Relaxed surfaces of CuCdSCl (Pmmn)

Miller indices refer to the conventional cell with roughly a = 4.0 Å, b = 4.0 Å, c = 11.3 Å. A slab's termination, or an adsorbate's site, needn't be the most stable one. Unless it was free, the lattice is the bulk crystal's, which may come from another functional.

A (001) slab (2 Cd, 2 Cl, 2 Cu and 2 S atoms), relaxed in r2SCAN+rVV10 with the first 4 atoms held:
8
Lattice="3.8724 0 0 0 3.9777 0 0 0 23.3847" pbc="T T F"
S 0 1.989 10.322
Cu 0 0 11.378
Cu 1.936 1.989 12.006
S 1.936 0 13.063
Cl 1.936 0 7.17
Cd 1.936 1.989 8.664
Cd 0 0 14.721
Cl 0 1.989 16.215

A (001) slab (4 Cd, 4 Cl, 4 Cu and 4 S atoms), relaxed in r2SCAN+rVV10 with the first 10 atoms held:
16
Lattice="3.8724 0 0 0 3.9777 0 0 0 34.6276" pbc="T T F"
Cu 0 0 11.378
Cu 1.936 1.989 12.006
S 1.936 0 13.063
Cd 0 0 14.717
Cl 0 1.989 16.195
Cl 1.936 0 18.433
Cd 1.936 1.989 19.911
S 0 1.989 21.565
Cu 0 0 22.621
Cu 1.936 1.989 23.249
Cl 1.936 0 7.17
Cd 1.936 1.989 8.664
S 0 1.989 10.322
S 1.936 0 24.306
Cd 0 0 25.963
Cl 0 1.989 27.458
